Relaxed surfaces of CePt3B (P4mm)

Miller indices refer to the conventional cell with roughly a = 4.0 Å, c = 5.1 Å. A slab's termination, or an adsorbate's site, needn't be the most stable one. Unless it was free, the lattice is the bulk crystal's, which may come from another functional.

A (001) slab (2 B, 2 Ce and 6 Pt atoms, net moment 1.7 μB), relaxed in r2SCAN with the first 5 atoms held:
10
Lattice="3.9986 0 0 0 3.9986 0 0 0 23.801" pbc="T T F"
Ce 0 0 10.247
Pt 1.999 1.999 10.876
Pt 1.999 0 12.925
Pt 0 1.999 12.925
B 1.999 1.999 13.898
Pt 1.999 0 7.903
Pt 0 1.999 7.903
B 1.999 1.999 8.782
Ce 0 0 15.312
Pt 1.999 1.999 15.991

A (111) slab (5 B, 5 Ce and 15 Pt atoms, net moment 1.9 μB), relaxed in r2SCAN with the first 7 atoms held:
25
Lattice="5.6549 0 0 2.8274 5.8622 0 0 0 26.5063" pbc="T T F"
Pt 2.827 2.326 11.286
B 2.827 4.974 12.744
Ce 2.827 0.412 13.46
Pt 4.241 3.439 13.513
Pt 7.069 3.439 13.513
Pt 5.655 0.962 13.763
B 5.655 3.61 15.22
B 5.655 1.883 8.127
Ce 2.827 3.351 8.446
Pt 1.39 0.442 8.659
Pt 4.265 0.442 8.659
Pt 5.655 3.826 8.689
B 2.827 0.472 10.302
Ce 5.655 1.855 10.995
Pt 4.252 4.782 11.067
Pt 7.058 4.782 11.067
Pt 1.424 2.107 15.963
Pt 4.23 2.107 15.963
Ce 2.827 4.912 15.997
Pt 5.655 5.423 16.226
B 2.827 2.109 17.777
Pt 1.348 0.587 18.284
Pt 4.306 0.587 18.284
Ce 5.655 3.411 18.494
Pt 2.827 4.01 18.687

A (110) slab (8 B, 8 Ce and 24 Pt atoms, net moment 7 μB), relaxed in r2SCAN:
40
Lattice="5.6549 0 0 0 10.2704 0 0 0 26.8898" pbc="T T F"
Pt 2.827 9.604 7.775
Ce 0 10.228 7.817
B 2.827 1.314 8.11
Pt 1.428 2.322 9.258
Pt 4.227 2.322 9.258
Pt 1.463 7.768 9.313
Pt 4.192 7.768 9.313
Ce 2.827 5.157 10.316
Pt 0 4.543 10.436
B 0 6.644 10.493
B 0 1.48 10.708
Pt 0 9.67 10.698
Ce 2.827 10.214 10.694
Pt 1.401 2.49 12.064
Pt 4.254 2.49 12.064
Pt 1.408 7.561 12.056
Pt 4.247 7.561 12.056
Pt 2.827 4.533 13.333
Ce 0 5.113 13.31
B 2.827 6.631 13.432
B 2.827 1.495 13.458
Pt 2.827 9.668 13.557
Ce 0 10.248 13.579
Pt 1.408 2.426 14.834
Pt 4.247 2.426 14.834
Pt 1.401 7.625 14.826
Pt 4.254 7.625 14.826
Pt 0 4.535 16.192
Ce 2.827 5.079 16.196
B 0 6.615 16.182
B 0 1.508 16.397
Pt 0 9.679 16.453
Ce 2.827 0.022 16.573
Pt 1.463 2.632 17.577
Pt 4.192 2.632 17.577
Pt 1.428 7.457 17.632
Pt 4.227 7.457 17.632
B 2.827 6.45 18.78
Pt 2.827 4.469 19.115
Ce 0 5.092 19.072

A (112) slab (6 B, 6 Ce and 18 Pt atoms, net moment 5.1 μB), relaxed in r2SCAN with the first 12 atoms held:
30
Lattice="5.6549 0 0 0 7.6386 0 0 0 26.6481" pbc="T T F"
Pt 2.827 7.33 11.255
B 0 3.817 11.592
Pt 1.414 2.116 11.822
Pt 4.241 2.116 11.822
Ce 2.827 4.815 12.691
Pt 0 5.237 13.156
B 2.827 1.724 13.492
Pt 1.414 0.023 13.723
Pt 4.241 0.023 13.723
Ce 0 2.722 14.591
Pt 2.827 3.144 15.057
B 0 7.269 15.393
B 0 0.254 8.127
Pt 1.383 6.379 8.184
Pt 4.271 6.379 8.184
Ce 2.827 1.393 8.83
Pt 0 1.92 9.246
B 2.827 5.911 9.716
Pt 1.429 4.219 9.98
Pt 4.226 4.219 9.98
Ce 0 6.995 10.816
Pt 1.42 5.602 15.573
Pt 4.234 5.602 15.573
Ce 2.827 0.599 16.706
Pt 0 0.969 17.053
B 2.827 4.915 17.138
Pt 1.345 3.368 17.356
Pt 4.31 3.368 17.356
Ce 0 5.889 18.268
Pt 2.827 6.1 18.797
